Relaxed structures from a DFT study of Ga on Rh's site at the 1/2⟨110⟩ 60° dislocation in Rh (Fm-3m)

They can include metastable forms and reference structures, such as a clean host or a free molecule. Learned potentials proposed many of the starting structures, and made any amorphous part.

The defect in the dipole's cell (GaRh629), relaxed in PBEsol with the first 426 atoms held:
630
Lattice="40.6923 0 -0.6684 1.2043 26.2167 0.6924 0 0 8.0214" pbc="T T T"
Rh 39.639 9.877 -0.299
Rh 22.783 5.244 -0.15
Rh 38.204 7.618 -0.202
Rh 35.098 9.699 -0.171
Rh 36.579 11.949 -0.233
Rh 33.828 0.95 -0.06
Rh 30.61 3.037 -0.112
Rh 35.337 3.162 -0.056
Rh 27.461 5.187 -0.125
Rh 32.133 5.243 -0.098
Rh 36.815 5.379 -0.078
Rh 24.398 7.395 -0.107
Rh 29.011 7.377 -0.102
Rh 19.806 7.525 -0.113
Rh 33.62 7.463 -0.122
Rh 25.966 9.565 -0.075
Rh 30.534 9.587 -0.102
Rh 21.406 9.667 -0.066
Rh 32.038 11.811 -0.119
Rh 38.6 1.124 0.007
Rh 40.088 3.338 0.003
Rh 2.021 7.829 0.24
Rh 0.868 5.543 0.703
Rh 36.815 22.917 0.705
Rh 38.303 25.131 0.701
Rh 2.701 1.299 0.774
Rh 40.088 20.876 0.786
Rh 41.566 23.092 0.764
Rh 7.524 1.367 0.937
Rh 4.237 3.482 0.891
Rh 40.325 14.306 0.942
Rh 38.699 18.637 0.91
Rh 12.33 1.321 1.006
Rh 9.119 3.534 1.036
Rh 40.47 7.722 1.049
Rh 38.845 12.043 1.031
Rh 37.264 16.377 1.008
Rh 13.991 3.427 1.091
Rh 5.761 5.64 1.101
Rh 37.373 9.78 1.11
Rh 35.793 14.118 1.095
Rh 25.124 5.201 1.198
Rh 29.797 5.202 1.227
Rh 20.435 5.313 1.179
Rh 34.471 5.305 1.249
Rh 15.682 5.508 1.171
Rh 10.679 5.668 1.161
Rh 22.096 7.448 1.227
Rh 26.704 7.371 1.234
Rh 31.317 7.41 1.23
Rh 35.918 7.533 1.186
Rh 17.535 7.624 1.223
Rh 13.092 7.872 1.235
Rh 32.817 9.634 1.207
Rh 34.31 11.87 1.167
Rh 36.211 1.033 1.312
Rh 32.972 3.09 1.255
Rh 37.709 3.246 1.306
Rh 39.172 5.462 1.281
Rh 8.712 7.89 1.279
Rh 23.683 9.601 1.267
Rh 28.251 9.561 1.252
Rh 19.139 9.757 1.275
Rh 14.644 9.988 1.295
Rh 10.167 10.113 1.344
Rh 16.198 12.118 1.341
Rh 4.257 7.856 1.431
Rh 5.706 10.07 1.444
Rh 7.198 12.293 1.428
Rh 11.697 12.292 1.371
Rh 13.247 14.443 1.402
Rh 8.709 14.504 1.432
Rh 14.805 16.59 1.442
Rh 2.382 25.305 1.436
Rh 2.685 12.212 1.54
Rh 4.172 14.444 1.496
Rh 1.112 16.556 1.548
Rh 5.676 16.668 1.478
Rh 10.244 16.691 1.451
Rh 2.59 18.792 1.498
Rh 7.199 18.879 1.478
Rh 11.812 18.861 1.483
Rh 4.077 21.012 1.474
Rh 13.427 21.012 1.526
Rh 8.749 21.069 1.501
Rh 5.6 23.218 1.488
Rh 7.151 25.407 1.544
Rh 1.209 9.975 1.613
Rh 15.054 23.141 1.586
Rh 10.326 23.24 1.551
Rh 11.919 25.398 1.622
Rh 35.906 25.035 1.999
Rh 0.304 1.219 2.051
Rh 1.797 3.434 2.077
Rh 37.731 20.793 2.1
Rh 39.194 23.009 2.075
Rh 40.692 25.222 2.07
Rh 5.11 1.342 2.204
Rh 40.986 18.722 2.196
Rh 9.931 1.367 2.315
Rh 6.673 3.512 2.323
Rh 3.327 5.594 2.303
Rh 41.111 12.137 2.288
Rh 39.531 16.474 2.272
Rh 36.434 18.532 2.334
Rh 14.732 1.227 2.363
Rh 16.392 3.313 2.441
Rh 11.568 3.517 2.406
Rh 39.639 9.877 2.374
Rh 36.579 11.949 2.441
Rh 38.059 14.212 2.351
Rh 22.783 5.244 2.524
Rh 27.461 5.187 2.549
Rh 18.073 5.403 2.511
Rh 13.223 5.612 2.504
Rh 8.193 5.663 2.482
Rh 38.204 7.618 2.472
Rh 35.098 9.699 2.502
Rh 33.828 0.95 2.613
Rh 30.61 3.037 2.562
Rh 35.337 3.162 2.617
Rh 32.133 5.243 2.576
Rh 36.815 5.379 2.596
Rh 24.398 7.395 2.567
Rh 29.011 7.377 2.572
Rh 19.806 7.525 2.561
Rh 33.62 7.463 2.552
Rh 15.296 7.746 2.563
Rh 10.905 7.923 2.589
Rh 25.966 9.565 2.599
Rh 30.534 9.587 2.572
Rh 21.406 9.667 2.608
Rh 16.886 9.868 2.619
Rh 32.038 11.811 2.554
Rh 38.6 1.124 2.681
Rh 40.088 3.338 2.677
Rh 6.492 7.859 2.666
Rh 7.936 10.096 2.723
Rh 12.404 10.082 2.652
Rh 18.446 12.002 2.666
Rh 13.949 12.223 2.691
Rh 9.446 12.31 2.731
Rh 15.511 14.36 2.73
Rh 4.946 12.263 2.812
Rh 6.442 14.485 2.795
Rh 10.978 14.492 2.751
Rh 3.393 16.621 2.843
Rh 7.96 16.694 2.798
Rh 12.528 16.655 2.783
Rh 4.893 18.845 2.82
Rh 14.114 18.809 2.823
Rh 9.506 18.885 2.816
Rh 1.739 20.95 2.801
Rh 6.413 21.054 2.822
Rh 3.238 23.165 2.794
Rh 4.764 25.371 2.82
Rh 2.021 7.829 2.913
Rh 3.464 10.04 2.855
Rh 1.901 14.385 2.884
Rh 11.086 21.055 2.852
Rh 7.963 23.243 2.859
Rh 12.687 23.206 2.908
Rh 9.538 25.418 2.928
Rh 14.3 25.339 2.979
Rh 2.701 1.299 3.447
Rh 0.868 5.543 3.376
Rh 36.815 22.917 3.379
Rh 41.566 23.092 3.438
Rh 38.303 25.131 3.375
Rh 40.088 20.876 3.459
Rh 7.524 1.367 3.611
Rh 4.237 3.482 3.565
Rh 40.325 14.306 3.616
Rh 38.699 18.637 3.584
Rh 12.33 1.321 3.679
Rh 9.119 3.534 3.71
Rh 40.47 7.722 3.722
Rh 38.845 12.043 3.705
Rh 37.264 16.377 3.682
Rh 13.991 3.427 3.765
Rh 15.682 5.508 3.845
Rh 5.761 5.64 3.775
Rh 10.679 5.668 3.835
Rh 37.373 9.78 3.784
Rh 34.31 11.87 3.84
Rh 35.793 14.118 3.769
Rh 32.972 3.09 3.929
Rh 25.124 5.201 3.871
Rh 29.797 5.202 3.901
Rh 20.435 5.313 3.852
Rh 34.471 5.305 3.923
Rh 22.096 7.448 3.901
Rh 26.704 7.371 3.908
Rh 31.317 7.41 3.904
Rh 35.918 7.533 3.86
Rh 17.535 7.624 3.897
Rh 13.092 7.872 3.909
Rh 23.683 9.601 3.941
Rh 28.251 9.561 3.926
Rh 32.817 9.634 3.881
Rh 19.139 9.757 3.949
Rh 36.211 1.033 3.985
Rh 37.709 3.246 3.98
Rh 39.172 5.462 3.955
Rh 8.712 7.89 3.953
Rh 14.644 9.988 3.969
Rh 10.167 10.113 4.018
Rh 16.198 12.118 4.015
Rh 11.697 12.292 4.044
Rh 4.257 7.856 4.105
Rh 5.706 10.07 4.117
Rh 7.198 12.293 4.102
Rh 13.247 14.443 4.076
Rh 8.709 14.504 4.106
Rh 14.805 16.59 4.116
Rh 10.244 16.691 4.125
Rh 4.077 21.012 4.148
Rh 2.382 25.305 4.11
Rh 2.685 12.212 4.213
Rh 4.172 14.444 4.17
Rh 1.112 16.556 4.222
Rh 5.676 16.668 4.152
Rh 2.59 18.792 4.172
Rh 7.199 18.879 4.152
Rh 11.812 18.861 4.156
Rh 13.427 21.012 4.2
Rh 8.749 21.069 4.175
Rh 5.6 23.218 4.161
Rh 10.326 23.24 4.225
Rh 7.151 25.407 4.217
Rh 1.209 9.975 4.286
Rh 15.054 23.141 4.26
Rh 11.919 25.398 4.295
Rh 0.304 1.219 4.725
Rh 39.194 23.009 4.749
Rh 35.906 25.035 4.672
Rh 40.692 25.222 4.744
Rh 1.797 3.434 4.751
Rh 37.731 20.793 4.774
Rh 5.11 1.342 4.877
Rh 39.531 16.474 4.946
Rh 40.986 18.722 4.87
Rh 14.732 1.227 5.036
Rh 9.931 1.367 4.989
Rh 6.672 3.512 4.996
Rh 3.327 5.594 4.977
Rh 39.639 9.877 5.048
Rh 41.111 12.137 4.962
Rh 38.059 14.212 5.025
Rh 36.434 18.532 5.008
Rh 16.392 3.313 5.115
Rh 11.568 3.517 5.079
Rh 38.204 7.618 5.146
Rh 36.579 11.949 5.114
Rh 30.61 3.037 5.236
Rh 22.783 5.244 5.198
Rh 27.461 5.187 5.223
Rh 32.133 5.243 5.25
Rh 18.073 5.403 5.184
Rh 13.223 5.612 5.177
Rh 8.193 5.663 5.156
Rh 24.398 7.395 5.241
Rh 29.011 7.377 5.246
Rh 19.806 7.525 5.234
Rh 33.62 7.463 5.226
Rh 15.296 7.746 5.237
Rh 30.534 9.587 5.246
Rh 35.098 9.699 5.176
Rh 32.038 11.811 5.228
Rh 33.828 0.95 5.287
Rh 35.337 3.162 5.291
Rh 40.088 3.338 5.35
Rh 36.815 5.379 5.27
Rh 6.492 7.859 5.34
Rh 10.905 7.923 5.263
Rh 25.966 9.565 5.272
Rh 21.406 9.667 5.282
Rh 16.886 9.868 5.293
Rh 12.404 10.082 5.325
Rh 18.446 12.002 5.34
Rh 38.6 1.124 5.354
Rh 7.936 10.096 5.397
Rh 13.949 12.223 5.365
Rh 9.446 12.31 5.404
Rh 15.511 14.36 5.403
Rh 10.978 14.492 5.425
Rh 3.464 10.04 5.529
Rh 4.946 12.263 5.486
Rh 6.442 14.485 5.469
Rh 3.393 16.621 5.517
Rh 7.96 16.694 5.472
Rh 12.528 16.655 5.456
Rh 4.893 18.845 5.494
Rh 14.114 18.809 5.497
Rh 9.506 18.885 5.49
Rh 1.739 20.95 5.475
Rh 6.413 21.054 5.496
Rh 11.086 21.055 5.526
Rh 3.238 23.165 5.468
Rh 7.963 23.243 5.533
Rh 4.764 25.371 5.494
Rh 2.021 7.829 5.587
Rh 1.901 14.385 5.557
Rh 12.687 23.206 5.582
Rh 9.538 25.418 5.602
Rh 14.3 25.339 5.653
Rh 0.868 5.543 6.05
Rh 38.303 25.131 6.049
Rh 2.701 1.299 6.121
Rh 40.088 20.876 6.133
Rh 36.815 22.917 6.052
Rh 41.566 23.092 6.112
Rh 4.237 3.482 6.239
Rh 7.524 1.367 6.284
Rh 40.325 14.306 6.29
Rh 38.699 18.637 6.258
Rh 12.33 1.321 6.353
Rh 13.991 3.427 6.438
Rh 9.119 3.534 6.383
Rh 5.761 5.64 6.449
Rh 40.47 7.722 6.396
Rh 38.845 12.043 6.378
Rh 35.793 14.118 6.442
Rh 37.264 16.377 6.356
Rh 25.124 5.201 6.545
Rh 20.435 5.313 6.526
Rh 15.682 5.508 6.518
Rh 10.679 5.668 6.509
Rh 35.918 7.533 6.533
Rh 37.373 9.78 6.457
Rh 34.31 11.87 6.514
Rh 32.972 3.09 6.603
Rh 29.797 5.202 6.575
Rh 34.471 5.305 6.596
Rh 39.172 5.462 6.629
Rh 22.096 7.448 6.574
Rh 26.704 7.371 6.581
Rh 31.317 7.41 6.577
Rh 17.535 7.624 6.571
Rh 8.712 7.89 6.627
Rh 13.092 7.872 6.583
Rh 23.683 9.601 6.614
Rh 28.251 9.561 6.599
Rh 32.817 9.634 6.554
Rh 19.139 9.757 6.622
Rh 14.644 9.988 6.643
Rh 36.211 1.033 6.659
Rh 37.709 3.246 6.654
Rh 10.167 10.113 6.691
Rh 16.198 12.118 6.689
Rh 11.697 12.292 6.718
Rh 4.257 7.856 6.778
Rh 5.706 10.071 6.791
Rh 7.198 12.293 6.775
Rh 4.172 14.444 6.843
Rh 13.247 14.443 6.75
Rh 8.709 14.504 6.78
Rh 14.805 16.59 6.79
Rh 5.676 16.668 6.826
Rh 10.244 16.691 6.799
Rh 2.59 18.792 6.846
Rh 7.199 18.879 6.826
Rh 11.812 18.861 6.83
Rh 4.077 21.012 6.821
Rh 8.749 21.069 6.848
Rh 5.6 23.218 6.835
Rh 2.382 25.305 6.784
Rh 2.685 12.212 6.887
Rh 1.112 16.556 6.895
Rh 13.427 21.012 6.874
Rh 15.054 23.141 6.934
Rh 10.326 23.24 6.898
Rh 7.151 25.407 6.891
Rh 1.209 9.975 6.96
Rh 11.919 25.398 6.969
Rh 35.906 25.035 7.346
Rh 0.304 1.219 7.398
Rh 1.797 3.434 7.424
Rh 37.731 20.793 7.447
Rh 39.194 23.009 7.422
Rh 40.692 25.222 7.417
Rh 40.986 18.722 7.544
Rh 5.11 1.342 7.551
Rh 41.111 12.137 7.635
Rh 39.531 16.474 7.62
Rh 14.732 1.227 7.71
Rh 9.931 1.367 7.662
Rh 6.672 3.512 7.67
Rh 3.327 5.594 7.651
Rh 38.059 14.212 7.698
Rh 36.434 18.532 7.681
Rh 16.392 3.313 7.788
Rh 11.568 3.517 7.753
Rh 8.193 5.663 7.829
Rh 18.073 5.403 7.858
Rh 13.223 5.612 7.851
Rh 15.296 7.746 7.911
Rh 10.905 7.924 7.936
Rh 6.492 7.859 8.014
Rh 16.886 9.868 7.967
Rh 12.404 10.082 7.999
Rh 18.446 12.002 8.014
Rh 13.949 12.223 8.038
Rh 7.936 10.096 8.07
Rh 9.446 12.31 8.078
Rh 15.511 14.36 8.078
Rh 6.442 14.485 8.143
Rh 10.978 14.492 8.1
Rh 7.96 16.694 8.146
Rh 12.528 16.655 8.131
Rh 1.739 20.95 8.149
Rh 3.238 23.165 8.142
Rh 3.464 10.04 8.202
Rh 4.946 12.263 8.16
Rh 1.901 14.385 8.232
Rh 3.393 16.621 8.191
Rh 4.893 18.845 8.168
Rh 14.114 18.809 8.171
Rh 9.506 18.885 8.164
Rh 6.413 21.054 8.171
Rh 11.086 21.055 8.2
Rh 7.963 23.243 8.207
Rh 4.764 25.371 8.168
Rh 12.687 23.206 8.256
Rh 14.3 25.339 8.327
Rh 9.538 25.418 8.276
Rh 19.524 1.008 -0.281
Rh 29.055 0.845 -0.167
Rh 24.29 0.852 -0.243
Rh 25.885 3.014 -0.174
Rh 21.158 3.114 -0.209
Rh 33.527 14.041 -0.164
Rh 27.501 11.751 -0.057
Rh 29.014 13.961 -0.053
Rh 22.964 11.814 -0.027
Rh 24.515 13.966 0.004
Rh 26.046 16.153 0.031
Rh 23.123 18.384 0.135
Rh 27.513 18.37 0.095
Ga 25.509 20.605 0.208
Rh 30.458 20.612 0.279
Rh 27.102 22.714 0.349
Rh 22.223 22.826 0.285
Rh 23.881 24.929 0.374
Rh 28.702 24.895 0.446
Rh 31.976 22.772 0.49
Rh 33.51 24.957 0.603
Rh 35.345 20.712 0.674
Rh 17.13 1.118 1.041
Rh 26.67 0.836 1.125
Rh 21.91 0.916 1.073
Rh 23.524 3.048 1.143
Rh 18.782 3.206 1.115
Rh 34.191 18.426 1.135
Rh 31.448 0.887 1.23
Rh 28.247 3.012 1.191
Rh 31.266 13.991 1.237
Rh 32.748 16.213 1.193
Rh 25.234 11.764 1.297
Rh 29.768 11.77 1.254
Rh 20.701 11.898 1.319
Rh 26.765 13.945 1.316
Rh 28.274 16.158 1.326
Rh 22.262 14.033 1.358
Rh 17.765 14.254 1.383
Rh 23.81 16.172 1.394
Rh 19.326 16.389 1.429
Rh 25.309 18.364 1.44
Rh 29.725 18.392 1.382
Rh 20.919 18.517 1.486
Rh 16.405 18.731 1.488
Rh 22.921 20.629 1.549
Rh 18.127 20.854 1.539
Rh 28.056 20.588 1.582
Rh 19.815 22.946 1.608
Rh 24.621 22.736 1.662
Rh 29.547 22.745 1.735
Rh 26.279 24.88 1.738
Rh 21.479 25.028 1.69
Rh 16.686 25.248 1.659
Rh 32.896 20.662 1.756
Rh 31.106 24.915 1.852
Rh 34.417 22.823 1.974
Rh 24.292 0.856 2.431
Rh 19.522 1.01 2.392
Rh 35.003 16.279 2.437
Rh 29.06 0.849 2.509
Rh 25.885 3.015 2.5
Rh 21.158 3.112 2.466
Rh 33.527 14.041 2.51
Rh 22.964 11.813 2.646
Rh 27.502 11.752 2.617
Rh 29.014 13.962 2.622
Rh 30.507 16.182 2.604
Rh 31.958 18.396 2.615
Rh 24.514 13.962 2.677
Rh 20.014 14.14 2.708
Rh 26.045 16.138 2.699
Rh 21.569 16.27 2.752
Rh 17.072 16.498 2.774
Rh 23.123 18.377 2.812
Rh 27.5 18.365 2.77
Rh 18.676 18.631 2.825
Rh 25.56 20.589 2.863
Rh 20.499 20.751 2.885
Rh 15.77 20.943 2.872
Rh 17.426 23.052 2.935
Rh 30.472 20.617 2.956
Rh 27.1 22.719 3.018
Rh 22.212 22.823 2.965
Rh 19.078 25.142 3.009
Rh 23.876 24.933 3.054
Rh 28.69 24.888 3.118
Rh 31.982 22.778 3.164
Rh 35.342 20.711 3.348
Rh 33.512 24.958 3.277
Rh 21.915 0.905 3.747
Rh 17.129 1.119 3.715
Rh 26.673 0.836 3.798
Rh 23.523 3.048 3.817
Rh 18.781 3.205 3.789
Rh 34.192 18.426 3.809
Rh 31.447 0.886 3.904
Rh 28.247 3.012 3.865
Rh 29.769 11.77 3.928
Rh 31.266 13.991 3.911
Rh 32.748 16.212 3.866
Rh 25.234 11.764 3.971
Rh 20.7 11.896 3.993
Rh 22.262 14.033 4.031
Rh 26.763 13.954 3.992
Rh 28.276 16.164 3.998
Rh 17.765 14.255 4.057
Rh 23.811 16.17 4.068
Rh 19.326 16.388 4.103
Rh 25.307 18.338 4.124
Rh 29.725 18.395 4.053
Rh 20.917 18.514 4.158
Rh 16.405 18.731 4.162
Rh 22.991 20.64 4.219
Rh 28.032 20.59 4.245
Rh 18.133 20.854 4.213
Rh 24.649 22.72 4.33
Rh 19.81 22.949 4.283
Rh 16.686 25.249 4.333
Rh 32.881 20.661 4.427
Rh 29.544 22.743 4.409
Rh 26.28 24.884 4.414
Rh 21.471 25.03 4.362
Rh 31.103 24.914 4.524
Rh 34.415 22.821 4.647
Rh 24.293 0.855 5.107
Rh 19.523 1.01 5.067
Rh 21.158 3.114 5.137
Rh 35.003 16.279 5.111
Rh 29.059 0.849 5.181
Rh 25.885 3.015 5.174
Rh 33.527 14.041 5.184
Rh 22.964 11.813 5.32
Rh 27.501 11.754 5.289
Rh 29.014 13.963 5.294
Rh 30.507 16.181 5.278
Rh 31.959 18.392 5.287
Rh 24.513 13.961 5.352
Rh 20.013 14.14 5.382
Rh 26.046 16.139 5.375
Rh 21.569 16.269 5.427
Rh 17.072 16.499 5.448
Rh 27.498 18.369 5.442
Rh 23.122 18.378 5.481
Rh 18.676 18.631 5.499
Rh 20.499 20.752 5.546
Rh 15.772 20.943 5.544
Rh 25.556 20.577 5.59
Rh 30.472 20.614 5.628
Rh 22.218 22.826 5.629
Rh 17.426 23.052 5.609
Rh 27.091 22.716 5.701
Rh 23.875 24.934 5.721
Rh 19.078 25.142 5.684
Rh 31.981 22.777 5.84
Rh 28.688 24.887 5.793
Rh 35.346 20.712 6.021
Rh 33.512 24.958 5.951
Rh 21.91 0.917 6.421
Rh 17.13 1.118 6.389
Rh 26.67 0.835 6.471
Rh 23.524 3.048 6.491
Rh 28.247 3.012 6.539
Rh 18.781 3.206 6.463
Rh 32.748 16.213 6.541
Rh 34.191 18.426 6.483
Rh 31.448 0.886 6.578
Rh 25.233 11.763 6.645
Rh 29.768 11.77 6.601
Rh 31.266 13.991 6.584
Rh 20.7 11.897 6.667
Rh 26.765 13.945 6.666
Rh 22.261 14.032 6.706
Rh 17.765 14.254 6.731
Rh 23.808 16.168 6.743
Rh 28.273 16.161 6.672
Rh 29.725 18.393 6.724
Rh 19.326 16.389 6.776
Rh 25.303 18.327 6.805
Rh 20.918 18.518 6.832
Rh 16.405 18.731 6.836
Rh 22.9 20.628 6.886
Rh 28.043 20.585 6.91
Rh 18.128 20.854 6.887
Rh 24.638 22.719 7.007
Rh 19.815 22.947 6.956
Rh 21.479 25.028 7.035
Rh 16.686 25.248 7.006
Rh 32.895 20.661 7.102
Rh 29.543 22.741 7.082
Rh 26.277 24.877 7.091
Rh 31.106 24.913 7.197
Rh 34.416 22.822 7.321
Rh 35.003 16.279 7.784
Rh 30.506 16.181 7.952
Rh 31.956 18.397 7.963
Rh 20.014 14.142 8.056
Rh 21.568 16.271 8.1
Rh 17.073 16.499 8.122
Rh 18.677 18.633 8.173
Rh 20.506 20.752 8.228
Rh 15.773 20.943 8.219
Rh 17.428 23.052 8.283
Rh 19.078 25.142 8.357
